Relaxed surfaces of Tc3Ge (C2/m)

Miller indices refer to the conventional cell with roughly a = 9.8 Å, b = 3.0 Å, c = 8.7 Å, beta = 116.9°. A slab's termination, or an adsorbate's site, needn't be the most stable one. Unless it was free, the lattice is the bulk crystal's, which may come from another functional.

A (31-2) slab (8 Ge and 24 Tc atoms), relaxed in r2SCAN:
32
Lattice="6.5976 0 0 0.2626 7.9424 0 0 0 21.0336" pbc="T T F"
Ge 2.176 0.71 7.038
Ge 3.21 5.299 6.979
Tc 4.76 7.387 7.345
Tc 1.462 3.428 7.435
Tc 5.628 4.539 7.368
Tc 0.74 6.518 7.386
Tc 6.333 1.462 7.505
Tc 4.024 2.432 7.508
Ge 1.166 5.029 9.332
Ge 0.316 0.001 9.425
Tc 3.507 4.121 9.382
Tc 5.365 6.026 9.442
Tc 2.94 6.93 9.414
Tc 2.007 1.903 9.493
Tc 6.028 3.115 9.496
Tc 4.521 0.871 9.57
Tc 6.638 1.417 11.538
Tc 4.062 2.629 11.541
Tc 1.548 3.661 11.464
Ge 5.753 4.531 11.608
Tc 3.391 5.544 11.62
Tc 0.966 6.448 11.592
Tc 2.562 0.411 11.652
Ge 5.166 7.445 11.702
Tc 2.045 2.1 13.525
Tc 6.334 3.07 13.529
Tc 4.607 1.104 13.599
Tc 5.591 5.957 13.648
Tc 1.571 5.087 13.688
Tc 0.704 7.935 13.665
Ge 3.893 3.822 13.995
Ge 3.121 7.175 14.054

A (31-2) slab with N added as an adsorbate (8 Ge, 1 N and 24 Tc atoms), relaxed in r2SCAN with the first 16 atoms held:
33
Lattice="6.5976 0 0 0.2626 7.9424 0 0 0 21.0336" pbc="T T F"
Ge 3.21 5.299 5.729
Ge 2.176 0.71 5.788
Tc 5.628 4.539 6.118
Tc 0.74 6.518 6.136
Tc 4.76 7.387 6.095
Tc 1.462 3.428 6.185
Tc 6.333 1.462 6.255
Tc 4.024 2.432 6.258
Tc 3.507 4.121 8.132
Ge 1.166 5.029 8.082
Ge 0.316 0.001 8.175
Tc 2.007 1.903 8.243
Tc 6.028 3.115 8.246
Tc 5.365 6.026 8.192
Tc 2.94 6.93 8.164
Tc 4.521 0.871 8.32
Tc 1.562 3.67 10.218
Tc 6.616 1.419 10.27
Tc 4.055 2.623 10.292
Ge 5.749 4.525 10.282
Tc 0.952 6.421 10.322
Tc 2.595 0.393 10.421
Tc 3.409 5.574 10.394
Ge 5.213 7.424 10.533
Tc 6.303 3.074 12.241
Tc 4.63 1.213 12.322
Tc 1.972 2.086 12.277
Tc 0.881 7.901 12.429
Tc 1.675 5.169 12.539
Tc 5.581 5.667 12.489
Ge 3.34 7.133 12.728
Ge 3.842 3.716 12.885
N 0.427 6.365 13.482

A (31-2) slab with N added as an adsorbate (8 Ge, 1 N and 24 Tc atoms), relaxed in r2SCAN with the first 16 atoms held:
33
Lattice="6.5976 0 0 0.2626 7.9424 0 0 0 21.0336" pbc="T T F"
Ge 3.21 5.299 5.729
Ge 2.176 0.71 5.788
Tc 5.628 4.539 6.118
Tc 0.74 6.518 6.136
Tc 4.76 7.387 6.095
Tc 1.462 3.428 6.185
Tc 6.333 1.462 6.255
Tc 4.024 2.432 6.258
Tc 3.507 4.121 8.132
Ge 1.166 5.029 8.082
Ge 0.316 0.001 8.175
Tc 2.007 1.903 8.243
Tc 6.028 3.115 8.246
Tc 5.365 6.026 8.192
Tc 2.94 6.93 8.164
Tc 4.521 0.871 8.32
Tc 1.53 3.655 10.221
Tc 6.623 1.416 10.32
Tc 4.043 2.626 10.325
Ge 5.723 4.559 10.276
Tc 0.967 6.436 10.305
Tc 2.573 0.394 10.447
Tc 3.39 5.544 10.353
Ge 5.172 7.462 10.456
Tc 1.935 2.044 12.335
Tc 6.262 3.218 12.27
Tc 4.776 1.084 12.395
Tc 1.579 5.072 12.405
Tc 5.604 5.909 12.369
Tc 0.821 7.729 12.493
Ge 3.797 3.779 12.696
Ge 3.269 7.159 12.801
N 0.086 1.547 13.253

A (31-2) slab with O added as an adsorbate (8 Ge, 1 O and 24 Tc atoms), relaxed in r2SCAN with the first 16 atoms held:
33
Lattice="6.5976 0 0 0.2626 7.9424 0 0 0 21.0336" pbc="T T F"
Ge 3.21 5.299 5.729
Ge 2.176 0.71 5.788
Tc 5.628 4.539 6.118
Tc 0.74 6.518 6.136
Tc 4.76 7.387 6.095
Tc 1.462 3.428 6.185
Tc 6.333 1.462 6.255
Tc 4.024 2.432 6.258
Tc 3.507 4.121 8.132
Ge 1.166 5.029 8.082
Ge 0.316 0.001 8.175
Tc 2.007 1.903 8.243
Tc 6.028 3.115 8.246
Tc 5.365 6.026 8.192
Tc 2.94 6.93 8.164
Tc 4.521 0.871 8.32
Tc 6.619 1.395 10.272
Tc 4.054 2.628 10.29
Tc 1.545 3.662 10.258
Tc 0.952 6.428 10.319
Tc 2.567 0.398 10.401
Ge 5.735 4.514 10.356
Tc 3.416 5.565 10.405
Ge 5.176 7.43 10.435
Tc 4.627 1.085 12.326
Tc 1.95 1.938 12.262
Tc 6.148 3.078 12.34
Tc 0.67 7.886 12.384
Tc 1.504 5.135 12.485
Tc 5.542 5.808 12.504
Ge 3.672 3.766 12.667
Ge 3.138 7.079 12.798
O 6.61 4.566 13.664

A (31-2) slab with O added as an adsorbate (8 Ge, 1 O and 24 Tc atoms), relaxed in r2SCAN with the first 16 atoms held:
33
Lattice="6.5976 0 0 0.2626 7.9424 0 0 0 21.0336" pbc="T T F"
Ge 3.21 5.299 5.729
Ge 2.176 0.71 5.788
Tc 5.628 4.539 6.118
Tc 0.74 6.518 6.136
Tc 4.76 7.387 6.095
Tc 1.462 3.428 6.185
Tc 6.333 1.462 6.255
Tc 4.024 2.432 6.258
Tc 3.507 4.121 8.132
Ge 1.166 5.029 8.082
Ge 0.316 0.001 8.175
Tc 2.007 1.903 8.243
Tc 6.028 3.115 8.246
Tc 5.365 6.026 8.192
Tc 2.94 6.93 8.164
Tc 4.521 0.871 8.32
Tc 1.555 3.671 10.211
Tc 6.614 1.406 10.279
Tc 4.043 2.611 10.277
Ge 5.739 4.529 10.274
Tc 0.945 6.42 10.329
Tc 2.585 0.382 10.416
Tc 3.405 5.564 10.417
Ge 5.209 7.424 10.541
Tc 6.286 3.086 12.243
Tc 4.614 1.243 12.316
Tc 1.946 2.078 12.263
Tc 0.908 7.919 12.434
Tc 1.647 5.191 12.54
Tc 5.601 5.698 12.464
Ge 3.353 7.127 12.743
Ge 3.812 3.81 12.788
O 0.426 6.399 13.625

A (31-2) slab with O added as an adsorbate (8 Ge, 1 O and 24 Tc atoms), relaxed in r2SCAN with the first 16 atoms held:
33
Lattice="6.5976 0 0 0.2626 7.9424 0 0 0 21.0336" pbc="T T F"
Ge 3.21 5.299 5.729
Ge 2.176 0.71 5.788
Tc 5.628 4.539 6.118
Tc 0.74 6.518 6.136
Tc 4.76 7.387 6.095
Tc 1.462 3.428 6.185
Tc 6.333 1.462 6.255
Tc 4.024 2.432 6.258
Tc 3.507 4.121 8.132
Ge 1.166 5.029 8.082
Ge 0.316 0.001 8.175
Tc 2.007 1.903 8.243
Tc 6.028 3.115 8.246
Tc 5.365 6.026 8.192
Tc 2.94 6.93 8.164
Tc 4.521 0.871 8.32
Tc 1.538 3.655 10.227
Tc 6.626 1.412 10.312
Tc 4.05 2.624 10.339
Ge 5.722 4.548 10.269
Tc 0.96 6.441 10.302
Tc 2.568 0.39 10.449
Tc 3.389 5.546 10.353
Ge 5.171 7.47 10.471
Tc 1.942 2.018 12.312
Tc 6.286 3.219 12.263
Tc 4.759 1.125 12.387
Tc 1.588 5.151 12.417
Tc 5.617 5.874 12.351
Tc 0.83 7.743 12.48
Ge 3.782 3.791 12.705
Ge 3.283 7.19 12.84
O 6.632 1.568 13.417
